Relaxed structures: Fm-3m LiF(100) on I-42m Cu2CdSnTe4(001)

5 cells of LiF(100) on 1 of Cu2CdSnTe4(001), with [031] along [100]; the film is strained by −0.9% and −0.9% in the plane and +0.9% along its normal. The learned potential PET-MAD placed the film on the substrate, for up to three pairs of terminations. DFT then relaxed up to 6 Å on each side of the interface, with the rest of the substrate held and the rest of the film rigid, and the same atoms of each slab alone.

The interface (4 Cd, 8 Cu, 45 F, 45 Li, 4 Sn and 16 Te atoms), relaxed in r2SCAN+rVV10:
122
Lattice="6.2137 0 0 0 6.2137 0 0 0 56" pbc="T T F"
Te 4.884 1.679 7.444
Te 1.371 4.562 7.445
Cu 3.115 0.028 7.451
Cd 3.104 3.095 9.152
Sn 6.209 6.207 9.224
Te 1.55 1.54 10.961
Te 4.655 4.668 10.96
Cu 3.107 0 12.288
Cu 0 3.107 12.288
Te 4.648 1.566 13.621
Te 1.566 4.648 13.621
Cd 0 0 15.375
Sn 3.107 3.107 15.375
Te 1.566 1.566 17.129
Te 4.648 4.648 17.129
Cu 3.107 0 18.463
Cu 0 3.107 18.463
Te 4.673 1.541 19.797
Te 1.541 4.673 19.797
Sn 0 0 21.55
Cd 3.107 3.107 21.55
Te 1.541 1.541 23.304
Te 4.673 4.673 23.304
Cu 3.107 0 24.638
Cu 0 3.107 24.638
Te 4.669 1.556 25.957
Te 1.544 4.661 25.957
Sn 3.111 3.113 27.665
Cd 0.007 0.008 27.769
Te 1.759 1.467 29.467
Te 4.454 4.777 29.46
Cu 0.007 3.131 29.754
F 3.771 1.961 32.54
F 0.037 3.205 32.471
F 2.513 4.452 32.542
Li 3.143 0.098 32.571
F 1.269 0.711 32.572
Li 5.621 1.333 32.606
Li 1.917 2.582 32.56
Li 4.37 3.827 32.558
Li 0.665 5.076 32.606
F 5.016 5.7 32.556
Li 3.761 1.965 34.541
Li 2.525 4.451 34.542
Li 5.005 5.69 34.55
F 3.144 0.1 34.56
Li 1.281 0.723 34.551
F 5.629 1.351 34.562
F 1.896 2.59 34.553
Li 0.037 3.206 34.569
F 4.391 3.826 34.551
F 0.655 5.063 34.563
Li 3.144 0.102 36.557
F 1.279 0.724 36.557
Li 5.627 1.342 36.559
F 3.764 1.967 36.556
Li 1.902 2.587 36.558
F 0.037 3.208 36.56
Li 4.384 3.829 36.558
F 2.523 4.451 36.557
Li 0.659 5.072 36.56
F 5.008 5.693 36.557
F 3.144 0.103 38.562
Li 1.28 0.724 38.562
F 5.629 1.345 38.562
Li 3.765 1.967 38.562
F 1.901 2.588 38.562
Li 0.037 3.21 38.562
F 4.386 3.831 38.562
Li 2.522 4.452 38.562
F 0.658 5.074 38.562
Li 5.008 5.695 38.562
Li 3.144 0.103 40.562
F 1.28 0.724 40.562
Li 5.629 1.345 40.562
F 3.765 1.967 40.562
Li 1.901 2.588 40.562
F 0.037 3.21 40.562
Li 4.386 3.831 40.562
F 2.522 4.452 40.562
Li 0.658 5.074 40.562
F 5.008 5.695 40.562
F 3.144 0.103 42.562
Li 1.28 0.724 42.562
F 5.629 1.345 42.562
Li 3.765 1.967 42.562
F 1.901 2.588 42.562
Li 0.037 3.21 42.562
F 4.386 3.831 42.562
Li 2.522 4.452 42.562
F 0.658 5.074 42.562
Li 5.008 5.695 42.562
Li 3.144 0.103 44.562
F 1.28 0.724 44.562
Li 5.629 1.345 44.562
F 3.765 1.967 44.562
Li 1.901 2.588 44.562
F 0.037 3.21 44.562
Li 4.386 3.831 44.562
F 2.522 4.452 44.562
Li 0.658 5.074 44.562
F 5.008 5.695 44.562
F 3.146 0.103 46.564
Li 1.283 0.724 46.574
F 5.631 1.345 46.564
Li 3.769 1.967 46.574
F 1.903 2.588 46.564
Li 0.04 3.21 46.574
F 4.388 3.831 46.564
Li 2.526 4.453 46.574
F 0.66 5.074 46.564
Li 5.011 5.695 46.574
Li 3.146 0.1 48.519
Li 5.631 1.343 48.519
Li 1.903 2.586 48.519
Li 4.388 3.828 48.519
Li 0.66 5.071 48.519
F 1.282 0.725 48.602
F 3.768 1.968 48.602
F 0.04 3.21 48.602
F 2.525 4.453 48.602
F 5.011 5.696 48.602

The strained slab of Fm-3m LiF(100) alone (45 F and 45 Li atoms), relaxed in r2SCAN+rVV10:
90
Lattice="6.2137 0 0 0 6.2137 0 0 0 30.24" pbc="T T F"
F 1.283 0.729 7.093
F 3.769 1.972 7.094
F 0.04 3.215 7.093
F 2.526 4.457 7.093
F 5.011 5.7 7.093
Li 3.147 0.106 7.153
Li 5.633 1.349 7.153
Li 1.904 2.593 7.153
Li 4.391 3.834 7.153
Li 0.661 5.077 7.153
F 3.147 0.108 9.117
Li 1.282 0.729 9.105
F 5.632 1.351 9.117
Li 3.768 1.972 9.105
F 1.904 2.594 9.117
Li 0.039 3.214 9.107
F 4.389 3.837 9.117
Li 2.525 4.457 9.106
F 0.661 5.079 9.117
Li 5.01 5.699 9.106
Li 3.145 0.108 11.118
F 1.282 0.73 11.119
Li 5.63 1.35 11.118
F 3.767 1.973 11.118
Li 1.903 2.593 11.119
F 0.039 3.215 11.118
Li 4.388 3.836 11.119
F 2.525 4.458 11.118
Li 0.66 5.079 11.119
F 5.01 5.701 11.118
F 3.145 0.109 13.122
Li 1.281 0.731 13.122
F 5.631 1.352 13.122
Li 3.767 1.973 13.122
F 1.903 2.595 13.122
Li 0.038 3.216 13.122
F 4.388 3.837 13.122
Li 2.524 4.459 13.122
F 0.66 5.08 13.122
Li 5.009 5.702 13.122
Li 3.145 0.109 15.122
F 1.281 0.731 15.122
Li 5.631 1.352 15.122
F 3.767 1.973 15.122
Li 1.903 2.595 15.122
F 0.038 3.216 15.122
Li 4.388 3.837 15.122
F 2.524 4.459 15.122
Li 0.66 5.08 15.122
F 5.009 5.702 15.122
F 3.145 0.109 17.122
Li 1.281 0.731 17.122
F 5.631 1.352 17.122
Li 3.767 1.973 17.122
F 1.903 2.595 17.122
Li 0.038 3.216 17.122
F 4.388 3.837 17.122
Li 2.524 4.459 17.122
F 0.66 5.08 17.122
Li 5.009 5.702 17.122
Li 3.145 0.109 19.122
F 1.281 0.731 19.122
Li 5.631 1.352 19.122
F 3.767 1.973 19.122
Li 1.903 2.595 19.122
F 0.038 3.216 19.122
Li 4.388 3.837 19.122
F 2.524 4.459 19.122
Li 0.66 5.08 19.122
F 5.009 5.702 19.122
F 3.147 0.109 21.124
Li 1.285 0.731 21.134
F 5.633 1.352 21.124
Li 3.77 1.974 21.134
F 1.904 2.595 21.124
Li 0.042 3.216 21.134
F 4.39 3.837 21.124
Li 2.527 4.459 21.134
F 0.662 5.08 21.124
Li 5.013 5.702 21.134
Li 3.147 0.107 23.079
Li 5.633 1.349 23.079
Li 1.905 2.592 23.079
Li 4.39 3.835 23.079
Li 0.662 5.078 23.079
F 1.284 0.731 23.162
F 3.769 1.974 23.162
F 0.041 3.217 23.162
F 2.527 4.459 23.162
F 5.012 5.702 23.162
